Relaxed structures from a DFT study of interstitial W at the Lomer edge dislocation in Si (Fd-3m)

They can include metastable forms and reference structures, such as a clean host or a free molecule. Learned potentials proposed many of the starting structures, and made any amorphous part.

The defect in the dipole's cell (Si560W, charge +1, net moment 1 μB), relaxed in r2SCAN:
561
Lattice="19.118 -19.3038 -1.9265 19.1181 19.3038 1.9234 0 0 15.3992" pbc="T T T"
Si 19.197 -17.249 -0.002
Si 21.212 -15.865 -0.002
Si 17.389 -15.841 -0.002
Si 15.894 -11.679 -0.001
Si 19.626 -11.739 -0.002
Si 23.465 -11.732 -0.002
Si 12.127 -11.555 -0.002
Si 25.444 -10.367 -0.002
Si 10.194 -10.292 -0.001
Si 14.051 -10.291 -0.002
Si 17.783 -10.317 -0.002
Si 21.549 -10.345 -0.002
Si 8.273 -6.473 -0.001
Si 12.117 -6.47 -0.001
Si 15.831 -6.305 -0.001
Si 19.538 -6.194 -0.002
Si 23.4 -6.167 -0.002
Si 27.361 -6.042 -0.002
Si 31.278 -6.033 -0.002
Si 10.195 -5.238 -0.001
Si 6.49 -5.024 -0.001
Si 13.902 -5.021 -0.001
Si 17.587 -4.814 -0.002
Si 21.4 -4.803 -0.002
Si 25.302 -4.754 -0.002
Si 33.339 -4.737 -0.002
Si 29.317 -4.571 -0.002
Si 8.988 -1.249 -0.001
Si 11.366 -1.249 -0.001
Si 14.88 -0.857 -0.001
Si 5.406 -0.766 0
Si 22.884 -0.779 -0.002
Si 1.539 -0.71 0
Si 18.91 -0.662 -0.001
Si 35.905 -0.666 -0.003
Si 26.697 -0.551 -0.002
Si 31.967 -0.543 -0.003
Si 20.376 1.939 1.847
Si 18.849 -18.592 1.923
Si 17.579 -14.485 1.923
Si 21.392 -14.496 1.923
Si 19.529 -13.106 1.923
Si 23.392 -13.134 1.923
Si 15.827 -12.99 1.924
Si 10.195 -9.011 1.923
Si 14.052 -9.007 1.923
Si 17.785 -8.982 1.923
Si 21.552 -8.955 1.923
Si 25.449 -8.933 1.923
Si 29.31 -8.923 1.926
Si 8.262 -7.749 1.924
Si 12.127 -7.746 1.923
Si 15.896 -7.619 1.923
Si 19.629 -7.561 1.923
Si 23.47 -7.569 1.923
Si 27.377 -7.484 1.925
Si 10.196 -3.993 1.925
Si 6.581 -3.725 1.925
Si 13.805 -3.724 1.928
Si 17.422 -3.447 1.913
Si 21.228 -3.435 1.926
Si 25.201 -3.373 1.934
Si 33.467 -3.34 1.923
Si 29.325 -3.112 1.925
Si 8.504 -2.481 1.926
Si 11.884 -2.475 1.926
Si 4.986 -2.1 1.925
Si 15.419 -2.112 1.948
Si 19.224 -2.019 1.916
Si 35.571 -2.019 1.922
Si 27.074 -1.9 1.927
Si 31.573 -1.893 1.923
Si 7.927 1.895 1.925
Si 12.421 1.903 1.928
Si 3.933 2.021 1.925
Si 24.105 2.094 1.927
Si 34.522 2.101 1.922
Si 27.626 2.475 1.921
Si 31.006 2.483 1.925
Si 10.171 3.118 1.926
Si 6.035 3.345 1.924
Si 14.273 3.402 1.926
Si 22.104 3.447 1.912
Si 18.172 3.534 1.946
Si 25.703 3.719 1.922
Si 32.927 3.726 1.923
Si 29.313 3.993 1.923
Si 8.25 7.487 1.925
Si 12.114 7.498 1.93
Si 16.021 7.59 1.935
Si 19.873 7.567 1.92
Si 23.611 7.619 1.922
Si 27.38 7.746 1.922
Si 10.182 8.936 1.927
Si 14.041 8.949 1.929
Si 17.95 8.962 1.923
Si 21.724 8.984 1.921
Si 25.455 9.007 1.922
Si 23.68 12.993 1.923
Si 16.112 13.139 1.925
Si 19.976 13.109 1.924
Si 18.113 14.499 1.924
Si 21.929 14.487 1.923
Si 23.109 -2.072 1.953
Si 16.326 2.082 1.966
Si 19.198 -17.249 3.848
Si 21.214 -15.866 3.848
Si 17.39 -15.841 3.848
Si 15.895 -11.678 3.849
Si 19.627 -11.739 3.848
Si 23.467 -11.732 3.848
Si 12.128 -11.555 3.848
Si 25.446 -10.367 3.848
Si 10.195 -10.291 3.849
Si 14.051 -10.291 3.848
Si 17.783 -10.317 3.848
Si 21.55 -10.345 3.848
Si 8.273 -6.475 3.849
Si 12.115 -6.473 3.849
Si 15.834 -6.301 3.844
Si 19.536 -6.195 3.849
Si 23.402 -6.169 3.849
Si 10.194 -5.239 3.85
Si 6.49 -5.025 3.85
Si 17.591 -4.808 3.843
Si 21.4 -4.808 3.849
Si 33.339 -4.737 3.848
Si 8.999 -1.244 3.849
Si 14.972 -0.753 3.849
Si 1.539 -0.709 3.85
Si 18.835 -0.711 3.85
Si 22.741 -0.687 3.85
Si 35.905 -0.666 3.847
Si 26.672 -0.547 3.848
Si 31.965 -0.542 3.848
Si 7.541 0.545 3.85
Si 12.833 0.551 3.849
Si 3.601 0.668 3.85
Si 16.779 0.681 3.848
Si 20.666 0.671 3.83
Si 24.535 0.761 3.849
Si 34.098 0.768 3.847
Si 28.126 1.245 3.848
Si 30.507 1.247 3.848
Si 6.164 4.742 3.849
Si 21.928 4.802 3.843
Si 25.613 5.02 3.847
Si 33.019 5.026 3.848
Si 29.315 5.239 3.847
Si 8.223 6.04 3.85
Si 16.1 6.172 3.848
Si 20 6.208 3.847
Si 23.681 6.3 3.843
Si 27.394 6.472 3.848
Si 31.235 6.474 3.847
Si 21.722 10.319 3.847
Si 25.455 10.291 3.847
Si 17.954 10.35 3.85
Si 16.036 11.738 3.85
Si 19.879 11.742 3.848
Si 23.613 11.679 3.847
Si 22.117 15.843 3.849
Si 18.293 15.869 3.849
Si 20.309 17.251 3.848
Si 27.362 -6.043 3.853
Si 31.278 -6.032 3.85
Si 13.899 -5.025 3.852
Si 25.305 -4.758 3.859
Si 29.317 -4.572 3.851
Si 11.381 -1.243 3.85
Si 5.407 -0.766 3.85
Si 10.183 4.577 3.852
Si 14.195 4.764 3.865
Si 18.132 4.833 3.905
Si 12.136 6.053 3.856
Si 14.053 10.379 3.854
Si 12.127 11.827 3.852
Si 18.849 -18.592 5.773
Si 17.579 -14.485 5.773
Si 21.393 -14.496 5.773
Si 19.53 -13.106 5.773
Si 23.393 -13.135 5.772
Si 15.827 -12.991 5.773
Si 10.195 -9.011 5.774
Si 14.053 -9.005 5.772
Si 17.784 -8.981 5.773
Si 21.552 -8.956 5.773
Si 25.449 -8.934 5.773
Si 29.312 -8.924 5.774
Si 8.261 -7.75 5.774
Si 12.127 -7.746 5.775
Si 15.897 -7.616 5.77
Si 19.629 -7.562 5.773
Si 23.47 -7.57 5.774
Si 27.378 -7.486 5.776
Si 10.193 -3.992 5.774
Si 6.582 -3.723 5.774
Si 13.806 -3.717 5.772
Si 17.391 -3.46 5.772
Si 21.219 -3.437 5.773
Si 25.173 -3.349 5.774
Si 33.465 -3.339 5.772
Si 29.317 -3.108 5.773
Si 8.504 -2.478 5.774
Si 11.882 -2.476 5.774
Si 4.985 -2.1 5.775
Si 15.405 -2.094 5.772
Si 19.198 -2.054 5.774
Si 23.068 -2.033 5.776
Si 35.57 -2.018 5.772
Si 27.063 -1.896 5.773
Si 31.57 -1.892 5.772
Si 7.934 1.895 5.774
Si 12.44 1.899 5.776
Si 3.935 2.021 5.774
Si 16.443 2.024 5.776
Si 20.326 2.034 5.759
Si 24.111 2.095 5.773
Si 34.522 2.101 5.772
Si 27.628 2.478 5.772
Si 31.004 2.48 5.773
Si 10.185 3.113 5.775
Si 6.04 3.344 5.774
Si 14.335 3.346 5.775
Si 18.304 3.409 5.789
Si 22.122 3.453 5.772
Si 25.705 3.72 5.773
Si 32.926 3.725 5.772
Si 29.315 3.994 5.773
Si 8.253 7.486 5.775
Si 12.122 7.493 5.78
Si 16.038 7.573 5.778
Si 19.88 7.568 5.779
Si 23.612 7.614 5.77
Si 27.382 7.747 5.772
Si 10.188 8.932 5.777
Si 14.054 8.936 5.773
Si 17.956 8.959 5.774
Si 21.728 8.984 5.773
Si 25.455 9.005 5.771
Si 23.68 12.992 5.772
Si 16.112 13.14 5.774
Si 19.976 13.109 5.774
Si 18.114 14.499 5.774
Si 21.929 14.487 5.773
Si 19.198 -17.249 7.698
Si 21.214 -15.866 7.697
Si 17.39 -15.841 7.698
Si 15.895 -11.678 7.698
Si 19.627 -11.739 7.697
Si 23.467 -11.733 7.697
Si 12.129 -11.552 7.699
Si 25.446 -10.369 7.697
Si 10.195 -10.292 7.699
Si 14.053 -10.288 7.698
Si 17.783 -10.316 7.698
Si 21.55 -10.346 7.697
Si 8.272 -6.474 7.699
Si 12.116 -6.468 7.699
Si 15.826 -6.308 7.698
Si 19.532 -6.195 7.697
Si 23.398 -6.167 7.697
Si 27.355 -6.036 7.697
Si 31.276 -6.031 7.695
Si 10.193 -5.238 7.699
Si 6.49 -5.024 7.699
Si 13.901 -5.018 7.698
Si 17.579 -4.817 7.698
Si 21.395 -4.807 7.697
Si 25.293 -4.745 7.697
Si 33.338 -4.737 7.697
Si 29.314 -4.57 7.696
Si 9 -1.244 7.698
Si 11.381 -1.243 7.699
Si 5.408 -0.766 7.699
Si 14.975 -0.763 7.698
Si 1.539 -0.709 7.699
Si 18.852 -0.711 7.698
Si 22.734 -0.678 7.698
Si 35.904 -0.666 7.696
Si 26.67 -0.545 7.697
Si 31.964 -0.542 7.697
Si 7.542 0.544 7.699
Si 12.838 0.546 7.698
Si 3.602 0.668 7.699
Si 16.786 0.665 7.698
Si 20.67 0.696 7.698
Si 24.535 0.762 7.698
Si 34.098 0.768 7.696
Si 28.126 1.245 7.697
Si 30.507 1.247 7.698
Si 10.188 4.574 7.698
Si 6.166 4.741 7.698
Si 14.212 4.744 7.699
Si 18.115 4.807 7.699
Si 21.93 4.809 7.698
Si 25.612 5.021 7.697
Si 33.018 5.026 7.697
Si 29.316 5.24 7.697
Si 8.227 6.037 7.699
Si 12.149 6.038 7.698
Si 16.108 6.164 7.699
Si 19.981 6.192 7.698
Si 23.682 6.305 7.698
Si 27.394 6.472 7.697
Si 31.236 6.476 7.697
Si 21.726 10.32 7.698
Si 25.455 10.288 7.698
Si 14.06 10.371 7.699
Si 17.955 10.351 7.699
Si 16.038 11.737 7.699
Si 19.881 11.741 7.698
Si 23.615 11.68 7.698
Si 12.132 11.821 7.699
Si 22.117 15.843 7.698
Si 18.292 15.869 7.698
Si 20.309 17.251 7.698
Si 18.849 -18.592 9.623
Si 17.578 -14.485 9.623
Si 21.392 -14.496 9.622
Si 19.529 -13.106 9.622
Si 23.392 -13.134 9.622
Si 15.827 -12.99 9.623
Si 10.195 -9.011 9.623
Si 14.053 -9.005 9.625
Si 17.783 -8.981 9.623
Si 21.552 -8.956 9.621
Si 25.449 -8.934 9.62
Si 29.311 -8.924 9.617
Si 8.262 -7.749 9.624
Si 12.127 -7.746 9.622
Si 15.897 -7.616 9.627
Si 19.629 -7.562 9.622
Si 23.469 -7.57 9.62
Si 27.378 -7.487 9.617
Si 10.193 -3.992 9.623
Si 6.582 -3.722 9.624
Si 13.806 -3.717 9.624
Si 17.391 -3.46 9.623
Si 21.219 -3.437 9.622
Si 25.173 -3.35 9.62
Si 33.465 -3.34 9.622
Si 29.318 -3.11 9.621
Si 8.504 -2.478 9.623
Si 11.882 -2.476 9.623
Si 4.985 -2.099 9.624
Si 15.405 -2.094 9.624
Si 19.198 -2.054 9.622
Si 23.067 -2.033 9.62
Si 35.57 -2.019 9.621
Si 27.063 -1.897 9.621
Si 31.57 -1.892 9.622
Si 7.933 1.895 9.623
Si 12.44 1.898 9.621
Si 3.935 2.021 9.624
Si 16.443 2.024 9.62
Si 20.326 2.034 9.636
Si 24.111 2.095 9.623
Si 34.522 2.101 9.621
Si 27.628 2.478 9.622
Si 31.004 2.48 9.622
Si 10.185 3.113 9.623
Si 6.04 3.344 9.623
Si 14.335 3.346 9.622
Si 18.304 3.409 9.608
Si 22.122 3.453 9.625
Si 25.705 3.721 9.622
Si 32.926 3.725 9.622
Si 29.315 3.994 9.622
Si 8.254 7.485 9.622
Si 12.123 7.491 9.618
Si 16.039 7.573 9.62
Si 19.88 7.568 9.618
Si 23.612 7.614 9.625
Si 27.382 7.746 9.622
Si 10.189 8.93 9.621
Si 14.054 8.936 9.624
Si 17.956 8.959 9.623
Si 21.728 8.984 9.623
Si 25.455 9.005 9.624
Si 23.68 12.992 9.623
Si 16.112 13.14 9.623
Si 19.976 13.109 9.623
Si 18.113 14.499 9.623
Si 21.928 14.487 9.623
Si 19.197 -17.249 11.548
Si 21.212 -15.866 11.547
Si 17.389 -15.841 11.547
Si 15.894 -11.678 11.548
Si 19.626 -11.739 11.547
Si 23.465 -11.732 11.546
Si 12.127 -11.555 11.549
Si 25.443 -10.367 11.546
Si 10.194 -10.291 11.549
Si 14.05 -10.291 11.549
Si 17.783 -10.317 11.548
Si 21.549 -10.345 11.546
Si 8.273 -6.473 11.549
Si 12.115 -6.473 11.548
Si 19.536 -6.195 11.546
Si 23.402 -6.17 11.545
Si 27.363 -6.044 11.541
Si 31.278 -6.033 11.545
Si 10.194 -5.238 11.548
Si 6.49 -5.025 11.548
Si 13.899 -5.025 11.545
Si 21.4 -4.808 11.546
Si 25.305 -4.758 11.535
Si 33.339 -4.737 11.546
Si 29.317 -4.572 11.544
Si 8.999 -1.244 11.548
Si 11.38 -1.243 11.548
Si 5.407 -0.766 11.549
Si 14.972 -0.753 11.546
Si 1.539 -0.709 11.549
Si 18.835 -0.711 11.546
Si 22.74 -0.687 11.546
Si 35.904 -0.666 11.546
Si 26.672 -0.547 11.546
Si 31.964 -0.543 11.546
Si 7.541 0.545 11.548
Si 12.832 0.551 11.547
Si 3.601 0.668 11.549
Si 16.779 0.681 11.547
Si 24.535 0.761 11.546
Si 34.098 0.768 11.546
Si 28.126 1.245 11.546
Si 30.507 1.247 11.547
Si 10.183 4.577 11.545
Si 6.164 4.742 11.548
Si 14.195 4.764 11.533
Si 18.132 4.833 11.492
Si 25.613 5.02 11.548
Si 33.019 5.027 11.546
Si 29.315 5.24 11.547
Si 8.223 6.039 11.547
Si 12.136 6.052 11.542
Si 16.1 6.172 11.549
Si 20 6.208 11.549
Si 27.394 6.472 11.548
Si 31.236 6.476 11.546
Si 21.722 10.319 11.548
Si 25.456 10.291 11.548
Si 14.053 10.379 11.543
Si 17.954 10.35 11.548
Si 16.036 11.737 11.548
Si 19.879 11.742 11.548
Si 23.613 11.679 11.548
Si 12.127 11.826 11.545
Si 22.116 15.843 11.548
Si 18.292 15.869 11.548
Si 20.308 17.251 11.547
Si 15.834 -6.301 11.553
Si 17.591 -4.808 11.553
Si 20.665 0.671 11.566
Si 21.928 4.802 11.553
Si 23.681 6.3 11.553
Si 15.419 -2.112 13.448
Si 23.11 -2.072 13.442
Si 16.326 2.081 13.429
Si 18.849 -18.592 13.473
Si 17.577 -14.485 13.472
Si 21.39 -14.496 13.472
Si 19.527 -13.106 13.472
Si 23.388 -13.133 13.472
Si 15.825 -12.991 13.473
Si 10.195 -9.011 13.474
Si 14.052 -9.006 13.473
Si 17.785 -8.981 13.473
Si 21.552 -8.955 13.472
Si 25.449 -8.933 13.472
Si 29.311 -8.923 13.471
Si 8.262 -7.748 13.474
Si 12.127 -7.745 13.474
Si 15.896 -7.619 13.474
Si 19.63 -7.561 13.472
Si 23.47 -7.569 13.471
Si 27.377 -7.484 13.47
Si 10.196 -3.993 13.473
Si 6.581 -3.725 13.473
Si 13.806 -3.724 13.469
Si 17.422 -3.446 13.482
Si 21.228 -3.435 13.469
Si 25.201 -3.374 13.46
Si 33.467 -3.341 13.472
Si 29.324 -3.112 13.47
Si 8.504 -2.481 13.471
Si 11.884 -2.474 13.472
Si 4.986 -2.099 13.474
Si 19.224 -2.019 13.48
Si 35.571 -2.019 13.471
Si 27.074 -1.9 13.468
Si 31.573 -1.893 13.471
Si 7.927 1.895 13.473
Si 12.421 1.902 13.469
Si 20.375 1.94 13.548
Si 3.933 2.021 13.474
Si 24.106 2.094 13.469
Si 34.522 2.101 13.471
Si 27.627 2.475 13.472
Si 31.006 2.483 13.47
Si 10.171 3.118 13.472
Si 6.035 3.345 13.473
Si 14.273 3.402 13.472
Si 22.104 3.447 13.485
Si 18.172 3.533 13.451
Si 25.703 3.719 13.473
Si 32.927 3.726 13.47
Si 29.313 3.994 13.472
Si 8.25 7.487 13.472
Si 12.114 7.498 13.467
Si 16.021 7.59 13.463
Si 19.873 7.567 13.477
Si 23.611 7.619 13.473
Si 27.38 7.747 13.473
Si 10.182 8.936 13.47
Si 14.041 8.949 13.468
Si 17.95 8.962 13.474
Si 21.724 8.984 13.475
Si 25.455 9.007 13.473
Si 23.68 12.992 13.472
Si 16.112 13.139 13.473
Si 19.976 13.109 13.473
Si 18.113 14.499 13.473
Si 21.928 14.487 13.473
Si 7.538 0.546 15.398
Si 12.802 0.555 15.398
Si 20.864 0.574 15.396
Si 3.6 0.668 15.399
Si 16.518 0.703 15.397
Si 24.576 0.775 15.398
Si 34.099 0.768 15.396
Si 28.139 1.247 15.396
Si 30.517 1.252 15.397
W 18.436 2.06 15.399
Si 10.169 4.578 15.398
Si 6.159 4.742 15.398
Si 14.152 4.781 15.398
Si 21.912 4.81 15.398
Si 18.024 4.898 15.398
Si 25.602 5.02 15.397
Si 33.016 5.026 15.397
Si 29.31 5.239 15.397
Si 8.215 6.042 15.398
Si 12.109 6.064 15.398
Si 16.026 6.211 15.398
Si 19.967 6.192 15.398
Si 23.67 6.305 15.397
Si 27.387 6.471 15.397
Si 31.231 6.473 15.397
Si 21.724 10.321 15.397
Si 25.456 10.292 15.397
Si 14.054 10.377 15.398
Si 17.953 10.353 15.398
Si 16.035 11.739 15.398
Si 19.879 11.743 15.398
Si 23.614 11.681 15.397
Si 12.128 11.826 15.398
Si 22.117 15.843 15.398
Si 18.293 15.869 15.398
Si 20.309 17.251 15.397
